Relaxed point defects in HoBeSi (P63/mmc)

Each is one defect in a periodic cell, named by the atoms that it adds and removes. Nearby atoms may have rearranged, and its site needn't be the most stable one. Unless it was free, the lattice is the bulk crystal's, which may come from another functional.

One Ho vacancy (Be28Ho27Si28), relaxed in r2SCAN:
83
Lattice="-7.7199 -6.6856 0 9.6499 -3.3428 0 0 0 15.9653" pbc="T T T"
Ho -3.857 -6.685 0
Ho -0.002 -6.684 0
Ho 3.861 -6.683 0
Ho -1.931 -3.345 0
Ho 1.932 -3.345 0
Ho 5.787 -3.343 0
Si -0.011 -8.907 2.006
Be -1.928 -7.803 2.034
Si -5.778 -5.565 2.006
Si -1.93 -5.571 1.971
Si 1.933 -5.58 1.967
Si 5.796 -5.565 1.967
Be -3.864 -4.457 2.034
Be 0.002 -4.454 2.034
Be 3.86 -4.457 2.03
Si 0 -2.242 2.006
Si 3.851 -2.227 1.967
Be 1.93 -7.809 2.06
Be 7.727 -4.453 2.06
Be 1.922 -1.11 2.06
Ho -3.862 -6.677 3.989
Ho -0.006 -6.692 3.989
Ho 3.87 -6.687 3.986
Ho 1.923 -3.351 3.986
Ho -1.922 -3.345 3.989
Ho 5.786 -3.333 3.986
Ho 0 0 3.962
Be 1.93 -7.801 5.945
Be 3.86 -4.457 5.947
Be 7.721 -4.456 5.945
Be 1.929 -1.114 5.945
Si -0.001 -8.914 6.004
Be -1.933 -7.799 5.964
Si -5.789 -5.57 6.004
Si -1.93 -5.571 6.001
Si 1.93 -5.572 6.004
Si 5.791 -5.571 6.004
Be -3.857 -4.455 5.964
Be 0.001 -4.461 5.964
Si 0 -2.23 6.004
Si 3.859 -2.228 6.004
Ho -3.863 -6.688 7.983
Ho 0.004 -6.687 7.983
Ho 3.86 -6.69 7.982
Ho -1.93 -3.339 7.983
Ho 1.926 -3.341 7.982
Ho 5.793 -3.34 7.982
Ho 0 0 7.983
Be 0.001 -8.914 10.021
Si -1.929 -7.8 9.961
Si 1.93 -7.799 9.962
Be -5.791 -5.572 10.021
Be -1.93 -5.571 10.018
Be 1.929 -5.568 10.001
Be 5.787 -5.574 10.001
Si -3.861 -4.457 9.961
Si 0 -4.456 9.961
Si 3.86 -4.457 9.964
Si 7.719 -4.458 9.962
Be 0 -2.228 10.021
Be 3.863 -2.23 10.001
Si 1.931 -1.115 9.962
Ho -3.856 -6.695 11.979
Ho 0.007 -6.678 11.979
Ho 3.852 -6.683 11.977
Ho 5.792 -3.351 11.977
Ho -1.94 -3.341 11.979
Ho 1.936 -3.337 11.977
Ho 0 0 12.004
Be 0.008 -8.918 13.906
Be -5.797 -5.576 13.906
Be -1.93 -5.571 13.935
Be 1.928 -5.575 13.931
Be 5.794 -5.571 13.931
Be 0 -2.22 13.906
Be 3.858 -2.225 13.931
Si -1.921 -7.802 13.998
Si 1.93 -7.787 13.96
Si -3.866 -4.464 13.998
Si 3.86 -4.457 13.995
Si 7.708 -4.463 13.96
Si -0.003 -4.449 13.998
Si 1.941 -1.121 13.96

One Be vacancy (Be27Ho28Si28), relaxed in r2SCAN:
83
Lattice="-7.7199 -6.6856 0 9.6499 -3.3428 0 0 0 15.9653" pbc="T T T"
Ho 1.928 -10.023 0.039
Ho -3.861 -6.686 0.013
Ho 0.005 -6.686 0.039
Ho 3.857 -6.69 0.039
Ho -1.93 -3.343 0.004
Ho 1.931 -3.343 0.013
Ho 5.79 -3.342 0.013
Si -0.04 -8.93 1.977
Be -1.939 -7.801 2.027
Si -5.756 -5.598 1.977
Si -1.916 -5.564 1.981
Si 5.79 -5.587 1.981
Si 1.936 -5.529 1.977
Be -3.851 -4.474 2.026
Be 7.701 -4.456 2.026
Be 0.01 -4.441 2.026
Be 3.863 -4.449 2.027
Si -0.013 -2.221 1.981
Si 3.86 -2.229 1.983
Be 1.935 -1.121 2.027
Ho 1.927 -10.019 3.949
Ho 0.009 -6.688 3.949
Ho 3.853 -6.693 3.949
Ho -3.863 -6.685 3.978
Ho -1.93 -3.343 3.988
Ho 1.931 -3.346 3.978
Ho 5.792 -3.341 3.978
Be -1.927 -7.797 5.944
Be -3.862 -4.457 5.946
Be 0 -4.459 5.946
Be 3.861 -4.461 5.944
Be 7.721 -4.456 5.946
Be 1.926 -1.114 5.944
Si 0.006 -8.91 5.988
Be 1.93 -7.8 5.969
Si -5.797 -5.569 5.988
Si -1.929 -5.572 5.993
Si 1.931 -5.578 5.988
Si 5.789 -5.572 5.993
Si 0 -2.228 5.993
Si 3.86 -2.229 5.991
Ho -3.86 -6.687 7.977
Ho 0.001 -6.686 7.978
Ho 3.86 -6.687 7.978
Ho -1.93 -3.343 7.974
Ho 1.931 -3.342 7.977
Ho 5.789 -3.342 7.977
Ho 9.649 -3.342 7.978
Be 0 -8.915 10.012
Si -1.93 -7.8 9.964
Si 1.93 -7.8 9.965
Be -5.789 -5.571 10.012
Be -1.93 -5.571 10.013
Be 1.93 -5.571 10.012
Be 5.79 -5.572 10.013
Si -3.859 -4.457 9.964
Si -0.001 -4.457 9.964
Si 3.86 -4.457 9.964
Si 7.72 -4.458 9.964
Be 0 -2.228 10.013
Be 3.86 -2.229 10.01
Si 1.93 -1.114 9.964
Ho -3.861 -6.687 11.98
Ho -0.002 -6.684 11.98
Ho 3.862 -6.685 11.98
Ho -1.93 -3.343 11.981
Ho 1.931 -3.343 11.98
Ho 5.789 -3.341 11.98
Ho 0 -0.002 11.98
Be 0.002 -8.912 13.946
Be -5.793 -5.571 13.946
Be -1.931 -5.57 13.94
Be 1.931 -5.574 13.946
Be 5.792 -5.571 13.94
Be -0.001 -2.23 13.94
Be 3.86 -2.229 13.948
Si -1.929 -7.796 13.997
Si 1.93 -7.8 14.004
Si -3.861 -4.456 13.995
Si -0.001 -4.459 13.995
Si 3.863 -4.46 13.997
Si 7.722 -4.457 13.995
Si 1.926 -1.115 13.997

One Si vacancy (Be28Ho28Si27), relaxed in r2SCAN:
83
Lattice="-7.7199 -6.6856 0 9.6499 -3.3428 0 0 0 15.9653" pbc="T T T"
Ho -3.863 -6.685 0.001
Ho 0 -6.687 -0.001
Ho 3.859 -6.685 -0.001
Ho -1.93 -3.343 0.005
Ho 1.931 -3.346 0.001
Ho 5.792 -3.34 0.001
Ho 0.001 0 -0.001
Si 0.002 -8.914 1.981
Be -1.929 -7.801 2.025
Be 1.93 -7.8 2.022
Si -5.791 -5.57 1.981
Si -1.929 -5.572 1.98
Si 1.929 -5.573 1.981
Si 5.789 -5.572 1.98
Be -3.861 -4.457 2.025
Be 0 -4.458 2.025
Be 3.859 -4.458 2.025
Be 7.721 -4.457 2.025
Si 0 -2.228 1.98
Si 3.86 -2.229 1.98
Be 1.93 -1.113 2.025
Ho -3.861 -6.688 3.99
Ho 0 -6.687 3.99
Ho 3.859 -6.685 3.99
Ho -1.93 -3.343 3.987
Ho 1.932 -3.342 3.99
Ho 5.789 -3.341 3.99
Ho 0.001 0.001 3.99
Si 0.004 -8.911 6.011
Be -1.931 -7.797 5.956
Be 1.93 -7.8 5.983
Si -5.794 -5.569 6.011
Si -1.932 -5.571 6
Si 1.93 -5.576 6.011
Si 5.791 -5.57 6
Be -3.861 -4.456 5.954
Be -0.001 -4.459 5.954
Be 3.863 -4.458 5.956
Be 7.722 -4.457 5.954
Si 0 -2.23 6
Si 3.86 -2.229 5.999
Be 1.928 -1.117 5.956
Ho -3.869 -6.681 7.973
Ho -0.026 -6.673 7.973
Ho 3.884 -6.67 7.973
Ho 1.931 -3.353 7.973
Ho -1.93 -3.343 7.971
Ho 5.798 -3.337 7.973
Ho 0.002 -0.029 7.973
Be -0.062 -8.948 10.028
Si -1.926 -7.792 9.96
Be -5.73 -5.608 10.028
Be -1.948 -5.568 10.016
Be 5.802 -5.557 10.016
Be 1.932 -5.501 10.028
Si -0.011 -4.473 9.96
Si 3.865 -4.465 9.96
Si 7.739 -4.459 9.96
Si -3.868 -4.44 9.96
Be 0.007 -2.246 10.016
Be 3.86 -2.229 10.012
Si 1.921 -1.115 9.96
Ho -3.864 -6.682 11.987
Ho -0.023 -6.676 11.981
Ho 3.88 -6.671 11.981
Ho -1.93 -3.343 11.984
Ho 1.929 -3.349 11.987
Ho 5.795 -3.341 11.987
Ho 0.003 -0.025 11.981
Be 0.003 -8.912 13.914
Be -5.793 -5.57 13.914
Be -1.932 -5.569 13.939
Be 1.93 -5.575 13.914
Be 5.793 -5.57 13.939
Be -0.001 -2.232 13.939
Be 3.86 -2.229 13.938
Si -1.933 -7.795 13.987
Si 1.93 -7.8 13.962
Si -3.859 -4.454 13.988
Si -0.003 -4.458 13.988
Si 3.866 -4.457 13.987
Si 7.722 -4.459 13.988
Si 1.927 -1.12 13.987
